Relaxed structures from a DFT study of these cases:
- a Si dangling bond (backed by two Si and one O) with P in place of the Si near the interface of Al2O3 on Si(001)
- a Si dangling bond (backed by two Si and one O) near the interface of Al2O3 on Si(001)

They can include metastable forms and reference structures, such as a clean host or a free molecule. Learned potentials proposed many of the starting structures, and made any amorphous part.

A periodic cell (Al54H3O93PSi103, charge +2), relaxed in HSE06:
254
Lattice="10.8885 0 0 0 10.8885 0 0.0498 0.3116 31.9149" pbc="T T T"
O 1.42 4.235 0.096
O 4.004 7.102 0.135
Si 8.36 2.588 0.542
Si 0.212 5.294 0.534
Si 5.083 5.933 0.524
Si 5.994 10.429 0.494
Si 10.683 0.468 0.668
Si 2.539 3.186 0.717
Si 3.011 8.26 0.727
Si 7.725 8.771 0.656
Si 6.853 1.345 1.834
Si 1.359 6.963 1.816
Si 6.779 6.985 1.843
Si 9.537 4.175 1.883
Si 9.483 9.717 1.882
Si 1.408 1.558 1.978
Si 4.092 4.349 1.981
Si 4.295 9.685 2
Si 5.504 2.847 3.147
Si 2.827 0.163 3.238
Si 8.181 5.604 3.166
Si 0.017 8.329 3.175
Si 8.193 0.151 3.345
Si 10.874 2.871 3.33
Si 2.694 5.669 3.314
Si 5.526 8.28 3.377
Si 6.842 4.225 4.54
Si 1.407 9.68 4.549
Si 4.145 1.548 4.591
Si 1.371 4.256 4.64
Si 9.543 6.97 4.554
Si 9.551 1.51 4.682
Si 4.093 6.968 4.672
Si 6.873 9.652 4.699
Si 0.061 0.135 5.968
Si 5.478 0.171 5.987
Si 2.761 2.885 5.969
Si 8.18 2.905 5.983
Si 0.009 5.629 5.974
Si 5.484 5.57 5.955
Si 2.737 8.35 5.988
Si 8.237 8.296 6.018
Si 1.409 1.504 7.324
Si 6.844 1.526 7.341
Si 4.126 4.232 7.319
Si 9.554 4.254 7.331
Si 6.845 6.931 7.329
Si 1.392 6.973 7.333
Si 4.111 9.694 7.337
Si 9.605 9.673 7.338
Si 2.751 0.151 8.72
Si 8.229 0.158 8.693
Si 0.029 2.872 8.689
Si 5.473 2.889 8.704
Si 2.773 5.601 8.686
Si 8.206 5.601 8.724
Si 0.054 8.333 8.721
Si 5.484 8.318 8.692
Si 4.128 1.51 10.037
Si 1.404 4.235 10.021
Si 6.87 9.678 10.033
Si 9.571 1.513 10.075
Si 6.849 4.229 10.057
Si 4.139 6.945 10.056
Si 9.577 6.981 10.053
Si 1.403 9.676 10.091
Si 5.526 0.183 11.391
Si 2.743 2.857 11.397
Si 8.178 2.867 11.449
Si 0.056 5.615 11.392
Si 2.775 8.298 11.435
Si 8.217 8.332 11.445
Si 0.028 0.145 11.474
Si 5.531 5.614 11.45
Si 4.17 4.171 12.692
Si 9.541 4.293 12.708
Si 4.199 9.675 12.687
Si 1.405 1.518 12.797
Si 6.833 1.506 12.844
Si 1.413 6.928 12.793
Si 6.913 6.962 12.836
Si 9.525 9.695 12.843
Si 10.837 2.934 14.067
Si 2.85 5.515 14.062
Si 5.552 8.412 14.134
Si 2.864 11 14.065
Si 5.445 2.889 14.208
Si 8.271 5.582 14.241
Si 10.894 8.28 14.161
Si 8.156 0.16 14.281
Si 4.28 6.881 15.311
Si 1.459 9.665 15.343
Si 1.451 4.158 15.358
Si 9.488 1.663 15.521
Si 4.098 1.475 15.56
Si 6.8 4.268 15.56
Si 9.618 6.946 15.653
Si 6.779 9.707 15.707
Si 0.444 0.572 16.418
Si 2.139 2.253 16.594
Si 2.721 8.113 16.599
Si 0.536 5.794 16.762
P 5.662 5.837 16.83
Si 7.99 8.11 17.009
Si 5.594 0.449 17.121
Si 7.93 2.751 17.062
O 1.595 7.006 17.066
O 6.88 6.888 17.154
O 6.953 1.403 17.496
H 0.102 0.254 17.826
O 3.61 8.71 17.778
O 2.188 2.337 18.236
O 0.447 5.04 18.193
O 8.517 8.738 18.377
O 8.294 3.366 18.47
O 5.192 0.371 18.731
Al 1.616 0.844 19.324
Al 1.04 3.623 19.275
O 1.491 10.028 19.254
Al 7.024 0.874 19.447
Al 3.76 8.242 19.442
O 5.468 7.615 19.547
O 8.779 0.598 19.596
O 2.475 4.654 19.619
O 0.332 2.037 19.665
O 5.378 4.705 19.786
Al 1.165 6.039 19.793
O 7.91 5.614 19.852
Al 8.647 9.617 19.938
Al 6.24 6.137 20.029
O 2.255 7.469 19.959
O 10.697 7.2 20.094
Al 7.644 3.777 20.165
O 6.582 2.304 20.303
Al 0.865 8.781 20.348
O 6.908 10.139 20.293
Al 4.44 11.069 20.438
O 2.902 1.035 20.521
Al 9.828 1.585 20.633
Al 3.897 4.42 20.58
O 0.237 4.674 20.56
Al 9.125 6.616 20.708
O 4.301 9.37 20.688
O 10.179 9.626 20.79
Al 6.047 8.673 20.976
O 8.094 8.102 21.079
O 9.069 3.113 21.156
O 4.141 3.026 21.625
O 6.091 6.649 21.758
O 5.253 0.721 21.91
O 10.634 0.918 22.028
O 6.934 4.063 22.036
O 3.412 5.497 22.002
Al 2.812 1.916 22.064
Al 5.857 2.497 22.066
O 1.387 9.199 22.098
Al 10.453 4.428 22.158
O 9.087 5.673 22.226
O 1.533 3.133 22.358
Al 10.648 10.025 22.512
O 6.239 9.136 22.733
Al 4.658 6.47 22.75
O 7.372 1.671 22.895
Al 8.215 8.445 22.891
Al 6.683 10.927 22.912
Al 8.336 3.116 22.966
Al 2.184 4.648 22.983
O 0.73 5.611 23.038
Al 7.237 5.569 23.101
O 10.006 8.299 23.17
O 8.371 10.22 23.235
O 2.173 0.895 23.323
O 3.992 7.967 23.255
O 10.081 3.152 23.434
Al 2.438 8.771 23.404
Al 0.429 1.782 23.517
Al 10.919 6.994 23.946
O 7.662 7.143 23.948
O 5.304 2.73 23.956
O 5.503 5.559 23.96
O 10.753 10.825 24.233
O 7.971 4.345 24.298
Al 4.991 9.179 24.273
O 3 4.144 24.437
O 5.749 10.827 24.491
O 1.478 7.844 24.569
Al 4.768 4.203 24.701
O 3.218 9.768 24.698
Al 9.143 10.48 24.831
Al 2.17 0.44 25.078
Al 5.099 1.423 25.083
O 1.06 2.048 25.29
O 10.28 6.144 25.348
Al 8.887 5.063 25.584
Al 7.407 7.679 25.642
O 5.718 8.289 25.637
O 3.468 1.572 25.67
O 8.565 9.04 25.68
Al 2.346 3.138 25.844
O 8.555 0.591 26.184
Al 2.01 8.433 26.198
O 7.741 6.099 26.432
O 1.462 10.22 26.431
O 4.522 4.347 26.474
O 5.891 2.012 26.56
O 1.866 4.88 26.609
O 3.482 7.436 26.747
O 9.881 4.226 26.806
Al 0.287 5.745 26.918
Al 3.426 5.705 27.055
Al 7.366 1.363 27.182
O 0.81 7.517 27.18
Al 8.243 9.756 27.343
Al 5.205 8.114 27.412
O 2.784 2.871 27.706
Al 4.755 2.867 27.677
O 7.265 8.287 27.653
Al 0.428 10.865 27.73
O 9.955 9.729 27.934
Al 9.681 2.984 27.988
O 7.975 2.643 28.174
Al 7.632 6.59 28.157
O 7.069 10.881 28.22
O 10.638 1.531 28.316
O 5.675 6.545 28.254
O 4.704 9.418 28.386
O 9.445 6.897 28.535
Al 10.651 8.141 28.473
O 0.515 5.232 28.682
O 4.458 1.354 28.783
Al 1.923 4.204 28.769
O 3.342 5.276 28.827
Al 2.73 1.549 28.938
O 1.808 10.958 28.935
O 5.624 3.78 28.957
Al 5.472 10.748 29.118
O 7.976 5.227 29.284
Al 5.02 5.402 29.404
Al 7.308 3.639 29.523
Al 9.823 5.415 29.611
O 9.908 3.51 29.68
O 1.672 2.725 29.85
O 0.558 8.611 29.878
Al 10.891 2.092 30.137
Al 1.4 9.962 30.37
O 5.708 10.904 30.846
O 0.402 0.468 31.032
O 5.508 5.579 31.034
O 7.53 3.182 31.16
O 10.281 6.007 31.177
H 8.206 8.695 31.198
O 2.579 9.632 31.539
H 3.385 2.857 31.555
O 9.776 2.006 31.905
